Relaxed crystal structures

BiCdSe2I (C2/m), relaxed in r2SCAN+rVV10:
{"group": "C2/m", "cell": {"a": 13.636, "b": 4.193, "c": 10.19, "beta": 91.44}, "sites": [["Bi", "4i", 0.2847, 0, 0.1874], ["Cd", "2a", 0, 0, 0], ["Cd", "2c", 0, 0, 0.5], ["Se", "4i", 0.0795, 0, 0.7582], ["Se", "4i", 0.3578, 0, 0.9419], ["I", "4i", 0.3602, 0, 0.5754]]}

AgBiSeI2 (Cmcm), relaxed in r2SCAN+rVV10:
{"group": "Cmcm", "cell": {"a": 4.255, "b": 14.637, "c": 9.872}, "sites": [["Ag", "4a", 0, 0, 0], ["Bi", "4c", 0, 0.6963, 0.25], ["Se", "4c", 0, 0.0723, 0.25], ["I", "8f", 0, 0.354, 0.0636]]}

AgBiSeCl2 (Cmcm), relaxed in r2SCAN+rVV10:
{"group": "Cmcm", "cell": {"a": 4.064, "b": 13.764, "c": 8.931}, "sites": [["Ag", "4a", 0, 0, 0], ["Bi", "4c", 0, 0.7204, 0.25], ["Se", "4c", 0, 0.0829, 0.25], ["Cl", "8f", 0, 0.3412, 0.0608]]}

BiCuSeCl2 (Cmcm), relaxed in r2SCAN+rVV10:
{"group": "Cmcm", "cell": {"a": 4.102, "b": 12.699, "c": 8.693}, "sites": [["Cu", "4a", 0, 0, 0], ["Bi", "4c", 0, 0.7145, 0.25], ["Se", "4c", 0, 0.0653, 0.25], ["Cl", "8f", 0, 0.3509, 0.0593]]}

AgBiTeBr2 (Cmcm), relaxed in r2SCAN+rVV10:
{"group": "Cmcm", "cell": {"a": 4.271, "b": 14.257, "c": 9.605}, "sites": [["Ag", "4a", 0, 0, 0], ["Bi", "4c", 0, 0.724, 0.25], ["Te", "4c", 0, 0.0791, 0.25], ["Br", "8f", 0, 0.3441, 0.0622]]}

BiCdSe2Br (C2/m), relaxed in r2SCAN+rVV10:
{"group": "C2/m", "cell": {"a": 13.32, "b": 4.12, "c": 9.925, "beta": 89.61}, "sites": [["Bi", "4i", 0.2773, 0, 0.1986], ["Cd", "2a", 0, 0, 0], ["Cd", "2c", 0, 0, 0.5], ["Se", "4i", 0.0821, 0, 0.7504], ["Se", "4i", 0.358, 0, 0.9441], ["Br", "4i", 0.3642, 0, 0.5731]]}

AgBiSeCl2 (Cmcm), relaxed in r2SCAN:
{"group": "Cmcm", "cell": {"a": 4.112, "b": 14.118, "c": 8.888}, "sites": [["Ag", "4a", 0, 0, 0], ["Bi", "4c", 0, 0.7167, 0.25], ["Se", "4c", 0, 0.0836, 0.25], ["Cl", "8f", 0, 0.3396, 0.0598]]}

BiAuSCl2 (Cmcm), relaxed in r2SCAN+rVV10:
{"group": "Cmcm", "cell": {"a": 4.071, "b": 14.157, "c": 8.306}, "sites": [["Au", "4a", 0, 0, 0], ["Bi", "4c", 0, 0.7106, 0.25], ["S", "4c", 0, 0.0776, 0.25], ["Cl", "8f", 0, 0.3347, 0.0689]]}

BiCuSeCl2 (Cmc21), relaxed in r2SCAN+rVV10:
{"group": "Cmc2_1", "cell": {"a": 4.05, "b": 13.077, "c": 8.697}, "sites": [["Cu", "4a", 0, 0.9603, 0.02], ["Bi", "4a", 0, 0.7035, 0.2238], ["Se", "4a", 0, 0.0585, 0.2463], ["Cl", "4a", 0, 0.3558, 0.0551], ["Cl", "4a", 0, 0.3431, 0.4302]]}

BiCdTe2Br (C2/m), relaxed in r2SCAN+rVV10:
{"group": "C2/m", "cell": {"a": 14.214, "b": 4.335, "c": 10.438, "beta": 86.59}, "sites": [["Bi", "4i", 0.2715, 0, 0.2005], ["Cd", "2a", 0, 0, 0], ["Cd", "2c", 0, 0, 0.5], ["Te", "4i", 0.087, 0, 0.7436], ["Te", "4i", 0.36, 0, 0.9394], ["Br", "4i", 0.3758, 0, 0.581]]}
